Relaxed structures from a DFT study of interstitial H in amorphous InGaZnO4 of low density (4.75 g/cm³)

They can include metastable forms and reference structures, such as a clean host or a free molecule. Learned potentials proposed many of the starting structures, and made any amorphous part.

A periodic cell (Ga24HIn24O96Zn24, charge +1), relaxed in r2SCAN:
169
Lattice="13.7055 0 0 0 13.7055 0 0 0 13.7055" pbc="T T T"
O 12.496 1.588 0.046
In 6.963 1.268 0.087
O 2.261 12.638 0.067
O 7.52 8.151 0.172
Zn 0.953 11.041 0.305
Ga 7.663 6.324 0.368
Ga 3.125 8.278 0.373
O 10.145 11.264 0.473
In 3.96 11.332 0.715
O 4.859 7.932 0.766
O 11.827 6.238 0.942
Ga 10.401 7.45 0.861
O 8.724 0.522 0.968
O 6.352 5.179 1.044
O 5.848 10.584 1.007
In 0.087 6.902 1.113
O 2.435 9.929 1.104
O 13.194 12.135 1.05
In 10.521 4.403 1.161
O 9.223 6.05 1.242
O 2.173 7.015 1.263
In 2.7 0.604 1.39
Ga 6.418 8.88 1.549
O 6.082 2.07 1.676
Zn 12.369 1.783 1.946
Zn 5.039 6.387 1.96
O 8.992 3.215 2.115
Zn 7.1 3.73 2.098
O 12.05 3.639 2.244
O 10.6 8.614 2.205
O 13.503 8.703 2.166
In 9.746 10.519 2.304
O 7.829 9.763 2.527
O 3.867 12.607 2.463
Ga 9.214 1.437 2.553
O 3.149 1.974 2.833
O 10.922 0.858 2.938
O 0.569 5.813 2.933
Zn 1.537 9.248 2.853
O 6.14 7.66 3.036
O 1.325 13.636 3.034
O 3.823 5.437 3.087
Ga 2.302 6.42 3.078
In 13.19 12.111 3.067
Zn 4.995 2.155 3.218
Ga 12.101 8.849 3.331
O 11.626 10.692 3.482
O 1.145 10.951 3.645
Ga 2.397 12.222 3.622
O 13.353 1.901 3.742
In 13.376 4.163 3.741
O 6.174 3.674 3.907
O 2.496 8.031 3.938
O 9.104 11.513 4.125
O 8.34 1.207 4.225
Ga 7.548 10.375 4.202
Zn 5.005 12.824 4.199
In 1.716 1.637 4.314
Ga 11.927 0.987 4.528
Zn 4.839 4.929 4.594
O 6.528 11.848 4.686
O 5.449 0.971 4.779
Ga 6.025 7.84 4.85
O 12.403 12.959 4.81
O 1.377 3.631 4.854
O 12.034 8.253 5.001
Zn 10.881 11.722 5.032
O 12.14 4.998 5.186
O 3.253 12.576 5.181
In 8.105 13.119 5.237
In 7.287 2.732 5.329
O 7.326 9.081 5.445
O 4.723 8.857 5.673
O 5.825 6.227 5.765
O 11.347 1.81 6.032
In 12.966 6.798 5.974
In 2.777 8.286 6.035
In 10.767 3.833 6.096
O 1.294 6.791 6.207
O 2.786 1.797 6.259
O 3.904 4.447 6.264
Ga 4.601 1.297 6.367
Ga 2.267 3.668 6.448
O 8.746 3.568 6.471
O 9.855 12.615 6.476
Zn 6.001 9.899 6.74
Ga 3.025 11.669 6.798
O 2.063 10.053 6.938
O 5.965 2.462 7.073
Ga 4.695 5.872 7.202
O 4.739 11.268 7.235
O 7.277 13.392 7.242
Zn 10.766 0.469 7.338
O 4.516 0.151 7.77
O 3.459 7.076 7.77
O 1.37 4.138 7.944
Zn 8.715 11.955 7.914
O 10.746 4.712 7.952
O 13.07 6.553 8.062
O 7.144 10.791 8.116
Ga 5.848 12.421 8.088
O 1.973 12.488 8.108
Zn 7.501 1.342 8.187
In 1.489 6.24 8.262
O 9.417 1.504 8.361
Zn 9.293 3.54 8.471
In 2.7 0.698 8.731
Ga 5.365 3.164 8.761
O 5.233 4.995 8.773
O 0.751 1.331 9.015
In 1.551 10.506 8.952
O 11.582 13.387 8.976
Ga 11.91 5.58 9.066
Zn 0.252 3.13 9.186
O 3.839 2.42 9.473
Zn 13.534 13.441 9.534
O 6.806 2.42 9.675
O 13.401 11.397 9.824
O 9.16 11.697 9.768
Zn 7.815 10.195 9.881
O 3.396 10.605 9.892
O 5.913 12.691 9.937
Zn 10.153 0.813 10.017
O 12.688 4.221 10.076
O 0.798 8.851 10.097
In 11.184 11.64 10.074
O 2.134 6.057 10.236
O 9.362 3.622 10.373
O 8.684 8.478 10.408
In 4.134 5.698 10.475
O 11.259 6.619 10.454
O 11.457 9.654 10.69
Zn 4.146 12.18 10.741
O 3.083 0.106 10.832
O 5.192 7.407 10.836
Ga 10.368 8.178 10.975
Ga 13.294 9.852 11.009
O 11.508 1.573 11.102
Ga 8.026 2.665 11.097
Zn 11.163 3.442 11.097
O 8.508 0.787 11.23
In 4.306 9.29 11.166
Ga 6.907 13.501 11.195
O 6.474 9.774 11.294
Zn 1.389 7.421 11.409
In 4.092 2.047 11.568
In 7.121 7.786 11.639
O 0.254 13.612 11.617
O 4.59 4.091 11.766
O 11.223 12.681 12.135
Ga 12.367 0.486 12.243
O 5.683 0.82 12.202
Ga 1.925 0.047 12.28
O 7.435 5.865 12.295
O 2.809 8.402 12.307
In 11.958 6.024 12.378
O 4.448 11.189 12.401
O 0.099 6.826 12.704
O 7.454 12.478 12.655
O 7.459 3.023 12.778
Zn 6.14 4.474 12.796
O 10.533 7.688 12.76
O 13.413 10.267 12.759
O 11.278 4.122 12.913
Zn 6.409 10.872 12.883
O 2.69 1.518 13.163
In 9.388 12.895 13.182
H 12.237 2.481 13.421
Zn 11.948 11.218 13.551

A periodic cell (Ga24HIn24O96Zn24, charge +1), relaxed in HSE06:
169
Lattice="13.7055 0 0 0 13.7055 0 0 0 13.7055" pbc="T T T"
O 12.496 1.612 0.046
In 6.982 1.317 0.074
O 2.27 12.649 0.058
O 7.505 8.16 0.166
Zn 0.961 11.059 0.298
Ga 7.668 6.342 0.361
Ga 3.128 8.285 0.37
O 10.159 11.267 0.528
In 3.966 11.325 0.716
O 4.854 7.954 0.782
O 11.834 6.242 0.946
Ga 10.417 7.453 0.868
O 8.709 0.526 0.959
O 6.363 5.2 1.04
O 5.851 10.592 1.01
In 0.095 6.886 1.118
O 2.44 9.936 1.094
O 13.204 12.128 1.08
In 10.517 4.413 1.16
O 9.231 6.058 1.221
O 2.17 7.043 1.272
In 2.698 0.596 1.382
Ga 6.42 8.89 1.554
O 6.093 2.09 1.658
Zn 12.351 1.819 1.945
Zn 5.05 6.404 1.96
O 8.986 3.213 2.086
Zn 7.095 3.749 2.106
O 10.599 8.6 2.226
O 13.495 8.655 2.21
O 12.005 3.662 2.287
In 9.754 10.496 2.336
O 3.857 12.601 2.448
O 7.832 9.773 2.536
Ga 9.201 1.446 2.552
O 3.151 1.98 2.791
O 10.909 0.884 2.938
O 0.599 5.759 2.882
Zn 1.536 9.24 2.85
O 6.143 7.678 3.046
O 1.34 13.649 3.041
O 3.836 5.456 3.087
Ga 2.305 6.415 3.07
In 13.191 12.086 3.084
Zn 5.004 2.132 3.198
Ga 12.091 8.826 3.362
O 11.635 10.672 3.503
O 1.154 10.955 3.629
Ga 2.397 12.231 3.619
O 13.351 1.915 3.728
In 13.358 4.183 3.751
O 6.178 3.662 3.914
O 2.471 8.014 3.954
O 9.114 11.499 4.141
O 8.324 1.205 4.226
Ga 7.555 10.371 4.213
Zn 5.006 12.8 4.196
In 1.718 1.675 4.266
Ga 11.932 1 4.514
Zn 4.85 4.929 4.59
O 6.551 11.855 4.672
O 5.425 0.952 4.756
O 1.356 3.642 4.844
O 12.392 12.968 4.787
Ga 6.023 7.839 4.859
O 11.995 8.238 5.032
Zn 10.889 11.713 5.049
O 12.144 5.009 5.208
O 3.265 12.524 5.175
In 8.112 13.117 5.232
In 7.293 2.742 5.329
O 7.315 9.082 5.453
O 4.714 8.833 5.689
O 5.832 6.225 5.771
O 11.357 1.823 6.019
In 12.928 6.812 6.026
In 2.761 8.284 6.037
In 10.773 3.839 6.103
O 2.79 1.808 6.189
O 3.891 4.458 6.246
O 1.249 6.835 6.232
Ga 4.589 1.289 6.341
O 8.755 3.579 6.444
Ga 2.267 3.661 6.423
O 9.85 12.626 6.472
Zn 5.987 9.88 6.762
Ga 3.029 11.654 6.803
O 5.953 2.454 7.047
O 2.066 10.044 6.956
Ga 4.687 5.868 7.191
O 4.742 11.268 7.247
O 7.277 13.386 7.236
Zn 10.766 0.481 7.335
O 4.501 0.151 7.747
O 3.443 7.061 7.746
O 1.383 4.136 7.923
O 10.736 4.739 7.941
Zn 8.714 11.936 7.904
O 13.068 6.543 8.093
O 7.14 10.787 8.123
Ga 5.85 12.422 8.087
O 1.99 12.47 8.122
Zn 7.511 1.335 8.178
In 1.489 6.228 8.251
O 9.423 1.525 8.35
Zn 9.29 3.566 8.47
Ga 5.357 3.153 8.741
In 2.72 0.665 8.764
O 5.199 4.979 8.762
O 0.784 1.321 9.019
In 1.558 10.498 8.961
O 11.575 13.389 8.988
Ga 11.902 5.569 9.081
Zn 0.276 3.127 9.17
O 3.864 2.384 9.492
Zn 13.526 13.453 9.537
O 6.824 2.457 9.632
O 9.189 11.662 9.743
O 13.398 11.401 9.825
Zn 7.83 10.176 9.876
O 3.392 10.583 9.908
O 5.902 12.715 9.932
Zn 10.143 0.825 10.015
O 12.68 4.192 10.052
O 0.798 8.869 10.116
In 11.191 11.642 10.078
O 2.144 6.06 10.217
O 9.367 3.629 10.373
O 8.693 8.458 10.418
In 4.131 5.687 10.47
O 11.264 6.608 10.476
O 11.46 9.656 10.688
O 3.087 0.09 10.849
O 5.19 7.391 10.82
Zn 4.151 12.157 10.754
Ga 10.379 8.176 10.982
Ga 13.291 9.867 11.012
O 11.485 1.571 11.121
Ga 8.02 2.674 11.068
Zn 11.165 3.443 11.113
O 8.477 0.804 11.192
In 4.31 9.271 11.161
Ga 6.907 13.496 11.201
O 6.468 9.752 11.285
Zn 1.393 7.413 11.409
In 4.102 2.044 11.584
In 7.115 7.777 11.618
O 0.241 13.634 11.632
O 4.579 4.091 11.767
O 5.697 0.82 12.218
O 11.202 12.69 12.165
Ga 1.916 0.059 12.279
Ga 12.349 0.494 12.256
O 7.43 5.881 12.295
O 2.834 8.376 12.303
In 11.964 6.037 12.397
O 4.451 11.165 12.412
O 7.492 12.436 12.607
O 7.446 3.041 12.74
O 0.109 6.804 12.716
Zn 6.132 4.494 12.796
O 10.56 7.707 12.772
O 13.413 10.287 12.757
O 11.289 4.141 12.925
Zn 6.412 10.856 12.879
O 2.694 1.519 13.159
In 9.379 12.858 13.23
H 12.24 2.498 13.414
Zn 11.957 11.234 13.574

A periodic cell (Ga24HIn24O96Zn24, charge +1), relaxed in r2SCAN:
169
Lattice="13.7055 0 0 0 13.7055 0 0 0 13.7055" pbc="T T T"
Zn 12.096 11.41 0.044
In 6.903 1.372 0.051
O 7.538 8.208 0.183
Zn 1.082 10.885 0.243
O 13.246 1.064 0.385
Ga 7.627 6.368 0.359
Ga 3.162 8.316 0.376
O 4.893 7.931 0.689
In 3.973 11.499 0.744
O 10.337 11.541 0.755
Ga 10.337 7.494 0.863
O 8.61 0.565 0.961
O 6.304 5.205 0.969
O 11.78 6.304 0.981
O 5.836 10.626 0.991
In 0.062 6.895 1.12
O 2.517 9.966 1.141
In 10.415 4.444 1.159
O 9.16 6.114 1.282
O 2.151 7.107 1.287
O 13.551 12.058 1.341
In 1.201 0.188 1.427
Ga 6.408 8.938 1.539
O 5.874 2.11 1.605
Zn 12.254 1.845 1.789
Zn 5.034 6.412 1.935
O 8.859 3.225 2.046
Zn 6.929 3.736 2.102
O 11.938 3.643 2.228
O 10.566 8.653 2.205
O 13.485 8.666 2.238
O 2.517 1.617 2.346
In 9.74 10.544 2.394
Ga 9.13 1.478 2.543
Zn 4.396 1.648 2.617
O 7.798 9.843 2.564
O 3.833 12.374 2.625
O 0.597 5.688 2.823
Zn 1.591 9.105 2.843
O 10.848 0.917 2.872
O 3.828 5.332 2.963
Ga 2.314 6.316 3.033
O 6.068 7.738 3.006
Ga 12.043 8.718 3.372
In 13.268 11.791 3.394
O 1.176 13.315 3.506
O 13.341 1.836 3.63
In 13.379 4.072 3.671
O 11.604 10.557 3.665
Ga 2.461 11.978 3.807
O 6.325 3.89 3.904
O 2.553 7.885 3.947
O 1.241 10.658 3.913
O 8.26 1.218 4.219
O 9.098 11.517 4.212
Zn 5.007 12.761 4.197
In 1.686 1.541 4.29
Ga 7.515 10.415 4.258
Ga 11.904 0.947 4.43
O 4.972 1.014 4.43
Zn 4.818 4.869 4.518
O 1.42 3.563 4.758
Ga 5.922 7.911 4.816
O 6.548 11.902 4.817
O 12.289 12.927 4.846
O 11.894 8.038 4.996
O 12.225 4.883 5.19
Zn 10.841 11.666 5.154
In 7.349 2.875 5.253
O 3.343 12.411 5.317
In 8.172 13.156 5.296
O 7.265 9.087 5.456
O 5.717 6.284 5.67
O 4.657 8.96 5.663
O 11.378 1.761 5.979
In 12.939 6.702 6.013
In 2.736 8.288 6.029
In 10.822 3.774 6.114
Ga 4.562 1.289 6.185
O 3.874 4.423 6.207
O 1.264 6.789 6.21
O 2.716 1.756 6.268
Ga 2.234 3.641 6.397
O 8.801 3.533 6.505
O 9.897 12.646 6.566
Zn 5.999 9.913 6.783
O 5.967 2.429 6.865
Ga 3.071 11.581 6.926
O 2.047 10.001 7.045
Ga 4.648 5.886 7.107
O 7.329 13.449 7.261
Zn 10.854 0.496 7.389
O 4.738 11.165 7.517
O 4.543 0.124 7.595
O 3.441 7.066 7.767
O 1.332 4.146 7.88
O 10.77 4.768 7.919
Zn 8.773 12.002 7.992
O 13.072 6.547 8.104
O 7.225 10.835 8.1
Ga 5.889 12.462 8.059
Zn 7.632 1.377 8.18
O 1.962 12.472 8.152
In 1.478 6.236 8.258
O 9.537 1.549 8.422
Ga 5.415 3.201 8.515
Zn 9.34 3.596 8.483
In 2.714 0.718 8.557
O 5.29 5.027 8.641
O 0.772 1.349 8.925
In 1.497 10.498 9.022
Zn 0.239 3.131 9.133
Ga 11.899 5.585 9.105
O 11.623 13.507 9.11
O 3.893 2.446 9.218
Zn 13.599 13.456 9.527
O 6.812 2.493 9.558
Zn 7.811 10.253 9.891
O 13.382 11.421 9.886
O 9.172 11.766 9.855
O 5.955 12.741 9.904
O 3.307 10.639 10
Zn 10.261 0.957 10.138
O 12.649 4.165 10.062
O 2.147 6.075 10.226
O 0.73 8.857 10.172
In 11.194 11.748 10.21
In 4.171 5.745 10.329
O 9.395 3.626 10.373
O 8.659 8.53 10.401
O 11.251 6.678 10.455
O 3.191 0.162 10.707
O 11.419 9.72 10.74
Zn 4.202 12.2 10.699
O 5.169 7.455 10.825
Ga 8.004 2.707 11.039
Ga 10.339 8.234 10.97
Ga 13.243 9.878 11.073
O 8.512 0.856 11.196
In 4.313 2.077 11.247
Zn 11.177 3.472 11.21
In 4.284 9.331 11.207
Ga 7.009 13.461 11.175
O 6.436 9.826 11.288
Zn 1.392 7.42 11.419
O 0.307 0.03 11.516
O 11.374 1.61 11.571
O 4.634 4.129 11.598
In 7.098 7.848 11.637
Ga 2.007 0.132 12.111
O 5.729 0.793 12.131
O 7.438 5.935 12.275
O 2.756 8.479 12.332
O 11.347 12.714 12.282
Ga 12.532 0.551 12.438
In 11.9 6.135 12.412
O 4.452 11.298 12.432
O 7.594 12.409 12.584
O 2.689 1.815 12.679
O 7.376 3.083 12.692
Zn 6.101 4.569 12.723
O 0.089 6.83 12.716
O 10.499 7.788 12.772
O 13.386 10.339 12.821
O 11.035 4.345 12.891
Zn 6.407 10.921 12.889
H 2.206 2.541 13.083
In 9.451 12.962 13.252
O 2.215 12.768 13.645

A periodic cell (Ga24HIn24O96Zn24, charge +1), relaxed in HSE06:
169
Lattice="13.7055 0 0 0 13.7055 0 0 0 13.7055" pbc="T T T"
In 6.919 1.405 0.036
Zn 12.086 11.402 0.051
O 7.522 8.217 0.181
Zn 1.081 10.917 0.23
O 13.191 1.038 0.408
Ga 7.631 6.386 0.358
Ga 3.162 8.325 0.37
O 4.885 7.958 0.709
In 3.978 11.484 0.752
O 10.324 11.501 0.777
Ga 10.358 7.493 0.875
O 8.59 0.555 0.957
O 6.314 5.222 0.964
O 11.789 6.305 0.983
O 5.845 10.638 0.992
In 0.068 6.883 1.12
O 2.512 9.975 1.117
In 10.399 4.449 1.151
O 9.168 6.121 1.267
O 2.142 7.15 1.304
In 1.138 0.17 1.429
O 13.532 12.049 1.36
O 5.822 2.134 1.537
Ga 6.41 8.95 1.545
Zn 12.228 1.878 1.797
Zn 5.045 6.431 1.931
O 8.839 3.208 2.001
Zn 6.905 3.734 2.095
O 10.56 8.635 2.234
O 2.496 1.612 2.264
O 11.885 3.664 2.265
O 13.469 8.619 2.276
In 9.745 10.519 2.425
Ga 9.114 1.479 2.545
Zn 4.391 1.608 2.599
O 7.799 9.858 2.575
O 3.827 12.368 2.612
O 0.622 5.647 2.772
Zn 1.58 9.095 2.839
O 10.828 0.932 2.882
O 3.837 5.356 2.958
Ga 2.314 6.317 3.027
O 6.072 7.756 3.015
Ga 12.034 8.703 3.404
In 13.263 11.787 3.405
O 1.174 13.336 3.503
O 13.327 1.854 3.611
In 13.349 4.104 3.67
O 11.613 10.548 3.677
Ga 2.452 11.995 3.793
O 6.331 3.864 3.906
O 1.238 10.673 3.878
O 2.522 7.873 3.966
O 8.244 1.22 4.225
In 1.677 1.583 4.223
O 9.108 11.508 4.226
Zn 5.001 12.73 4.199
Ga 7.522 10.416 4.271
O 4.929 0.983 4.397
Ga 11.904 0.959 4.422
Zn 4.834 4.871 4.505
O 1.389 3.579 4.729
Ga 5.933 7.904 4.827
O 6.571 11.915 4.8
O 12.282 12.935 4.827
O 11.868 8.042 5.033
O 12.222 4.904 5.205
Zn 10.848 11.662 5.166
In 7.358 2.89 5.267
O 3.342 12.366 5.304
In 8.177 13.159 5.293
O 7.261 9.092 5.463
O 5.738 6.273 5.673
O 4.658 8.923 5.687
O 11.396 1.777 5.972
In 2.725 8.286 6.035
Ga 4.534 1.295 6.149
In 10.835 3.781 6.127
In 12.903 6.721 6.062
O 2.702 1.772 6.189
O 3.842 4.451 6.168
O 1.219 6.836 6.234
Ga 2.221 3.642 6.358
O 8.817 3.553 6.484
O 9.89 12.658 6.561
O 5.925 2.444 6.816
Zn 5.988 9.889 6.808
Ga 3.07 11.574 6.925
Ga 4.64 5.879 7.088
O 2.051 9.997 7.058
O 7.328 13.449 7.261
Zn 10.87 0.5 7.385
O 4.743 11.18 7.502
O 4.524 0.134 7.563
O 3.429 7.053 7.737
O 1.34 4.145 7.853
O 10.77 4.797 7.91
Zn 8.772 11.972 7.977
O 13.076 6.538 8.133
O 7.215 10.83 8.11
Ga 5.881 12.474 8.056
Zn 7.685 1.347 8.204
In 1.482 6.224 8.243
O 1.982 12.46 8.165
O 9.578 1.582 8.405
Ga 5.417 3.185 8.492
Zn 9.339 3.632 8.483
In 2.732 0.697 8.583
O 5.251 5.008 8.622
O 0.804 1.342 8.934
In 1.51 10.494 9.03
Zn 0.271 3.133 9.13
Ga 11.898 5.577 9.121
O 11.627 13.495 9.12
O 3.926 2.41 9.235
O 6.862 2.546 9.487
Zn 13.6 13.466 9.545
O 9.207 11.725 9.826
Zn 7.826 10.236 9.89
O 13.387 11.418 9.888
O 5.933 12.764 9.898
O 12.646 4.145 10.046
O 3.315 10.629 10.007
Zn 10.267 0.962 10.13
O 2.168 6.08 10.199
O 0.744 8.873 10.188
In 11.205 11.741 10.213
In 4.179 5.741 10.322
O 9.41 3.639 10.374
O 8.668 8.515 10.417
O 11.257 6.669 10.477
O 3.171 0.17 10.731
O 11.428 9.717 10.739
Zn 4.187 12.202 10.716
O 5.181 7.45 10.796
Ga 8.008 2.72 11.004
Ga 10.351 8.23 10.981
O 8.477 0.87 11.108
Ga 13.247 9.884 11.073
Zn 11.187 3.471 11.227
In 4.294 9.319 11.193
Ga 6.989 13.48 11.169
In 4.29 2.094 11.27
O 6.432 9.814 11.291
Zn 1.401 7.406 11.415
O 0.295 0.035 11.542
O 11.361 1.605 11.577
O 4.652 4.136 11.588
In 7.096 7.845 11.625
Ga 1.994 0.156 12.137
O 5.734 0.825 12.13
O 7.442 5.954 12.278
O 2.795 8.445 12.319
O 11.313 12.713 12.305
Ga 12.509 0.55 12.446
In 11.908 6.143 12.428
O 4.446 11.3 12.447
O 2.625 1.877 12.638
O 7.604 12.415 12.554
O 7.387 3.087 12.659
Zn 6.118 4.577 12.719
O 0.094 6.822 12.724
O 10.523 7.801 12.786
O 13.385 10.351 12.818
O 11.057 4.355 12.906
Zn 6.404 10.928 12.883
In 9.433 12.911 13.3
H 2.613 2.261 13.519
O 2.195 12.789 13.661

A periodic cell (Ga24HIn24O96Zn24, charge +1), relaxed in r2SCAN:
169
Lattice="13.7055 0 0 0 13.7055 0 0 0 13.7055" pbc="T T T"
Zn 12.083 11.487 0.006
In 6.94 1.473 0.096
Zn 1.134 11.007 0.123
O 7.519 8.233 0.184
O 13.101 1.015 0.352
Ga 7.621 6.403 0.386
Ga 3.137 8.31 0.351
O 4.859 7.965 0.718
O 10.321 11.641 0.694
Ga 10.341 7.503 0.815
In 4.009 11.489 0.821
O 11.784 6.323 0.946
O 8.566 0.522 0.96
Zn 3.732 2.075 1.004
O 6.292 5.251 0.976
In 10.318 4.417 1.109
In 0.099 6.676 1.055
O 2.493 9.973 1.1
O 5.888 10.648 1.052
O 5.553 2.333 1.298
O 9.167 6.149 1.3
O 2.104 7.16 1.336
In 1.026 0.166 1.387
H 13.187 9.256 1.374
O 13.511 12.011 1.362
Ga 6.409 8.935 1.568
Zn 12.217 1.923 1.73
O 8.745 3.17 1.934
Zn 5.011 6.432 1.946
O 10.618 8.782 2.042
O 2.251 1.713 2.098
Zn 6.78 3.727 2.105
O 13.434 8.7 2.134
O 11.873 3.702 2.21
In 9.675 10.654 2.304
Ga 9.142 1.456 2.516
O 7.854 9.735 2.59
O 3.873 12.324 2.711
O 10.873 0.936 2.807
Zn 1.715 9.185 2.786
O 0.574 5.692 2.857
O 3.806 5.368 2.991
O 6.063 7.727 3.018
Ga 2.293 6.341 3.094
Ga 11.908 8.784 3.368
In 13.255 11.838 3.44
O 1.194 13.35 3.491
O 13.333 1.857 3.571
O 11.559 10.608 3.639
In 13.33 4.052 3.678
O 6.33 3.842 3.927
O 1.23 10.682 3.881
Ga 2.457 12.019 3.856
O 2.468 7.931 3.968
In 1.755 1.615 4.128
O 9.012 11.596 4.119
O 8.405 1.187 4.206
Zn 5.047 12.722 4.238
Ga 7.577 10.324 4.283
Ga 11.884 0.998 4.391
Zn 4.85 4.854 4.521
O 1.408 3.583 4.727
Ga 5.955 7.883 4.839
O 12.246 12.972 4.838
O 5.792 0.709 4.943
O 11.954 7.99 4.912
O 6.475 11.659 4.933
Zn 10.713 11.805 5.074
In 7.224 2.648 5.239
O 12.157 4.873 5.166
In 7.891 13.185 5.293
O 3.336 12.48 5.364
O 7.327 9 5.489
O 4.667 8.961 5.617
O 5.741 6.269 5.689
O 11.368 1.795 5.947
O 2.92 1.764 5.993
In 12.963 6.647 5.972
In 10.698 3.779 6.052
In 2.752 8.315 6.057
O 3.883 4.465 6.195
O 1.281 6.784 6.175
Ga 4.684 1.17 6.319
Ga 2.307 3.581 6.331
O 8.702 3.448 6.468
O 9.763 12.702 6.498
Zn 5.998 9.969 6.705
O 5.961 2.436 7.032
Ga 3.05 11.631 6.976
Ga 4.669 5.884 7.126
O 2.032 10.027 7.058
Zn 10.789 0.497 7.318
O 7.264 13.408 7.363
O 4.699 11.135 7.545
O 4.483 0.077 7.76
O 1.381 4.076 7.815
O 3.443 7.073 7.754
O 10.695 4.777 7.867
Zn 8.73 12.013 7.964
O 13.084 6.485 8.054
O 7.195 10.808 8.112
Zn 7.566 1.389 8.187
In 1.505 6.164 8.198
Ga 5.864 12.388 8.162
O 1.917 12.469 8.223
O 9.489 1.516 8.407
Zn 9.289 3.564 8.434
Ga 5.404 3.207 8.649
In 2.73 0.69 8.738
O 5.269 5.035 8.685
O 0.785 1.345 8.921
Ga 11.864 5.56 9.037
O 11.647 13.484 9.034
Zn 0.249 3.131 9.089
In 1.494 10.484 9.058
O 3.874 2.463 9.344
Zn 13.629 13.442 9.53
O 6.804 2.45 9.662
O 9.183 11.747 9.812
Zn 7.8 10.255 9.896
O 12.637 4.158 9.996
O 13.392 11.426 9.968
O 5.95 12.664 9.996
Zn 10.281 0.931 10.071
O 3.29 10.624 10.059
In 11.199 11.736 10.149
O 2.132 6.036 10.185
O 0.699 8.856 10.206
O 9.409 3.603 10.327
In 4.152 5.72 10.375
O 11.252 6.671 10.4
O 8.652 8.522 10.369
O 11.414 9.716 10.744
O 3.221 0.139 10.779
Zn 4.192 12.168 10.798
O 5.167 7.42 10.863
Ga 10.334 8.225 10.919
Ga 8.061 2.67 11.059
Ga 13.224 9.874 11.126
Zn 11.184 3.469 11.16
In 4.288 9.295 11.221
Ga 7.029 13.43 11.217
O 8.583 0.799 11.273
O 6.425 9.799 11.297
In 4.33 2.075 11.373
Zn 1.373 7.378 11.368
O 11.408 1.607 11.47
O 0.416 0.082 11.552
O 4.69 4.141 11.641
In 7.111 7.833 11.622
Ga 2.102 0.247 12.24
O 5.819 0.797 12.178
O 11.384 12.715 12.208
Ga 12.557 0.558 12.349
O 7.506 5.951 12.3
O 2.736 8.414 12.311
In 11.869 6.112 12.358
O 4.442 11.236 12.509
O 7.653 12.289 12.523
O 7.502 3.129 12.71
Zn 6.179 4.573 12.72
O 0.096 6.724 12.676
O 10.487 7.76 12.721
O 2.944 1.749 12.945
O 11.023 4.319 12.868
O 13.358 10.249 12.918
Zn 6.42 10.878 12.918
In 9.451 13.043 13.136
O 2.199 12.73 13.704
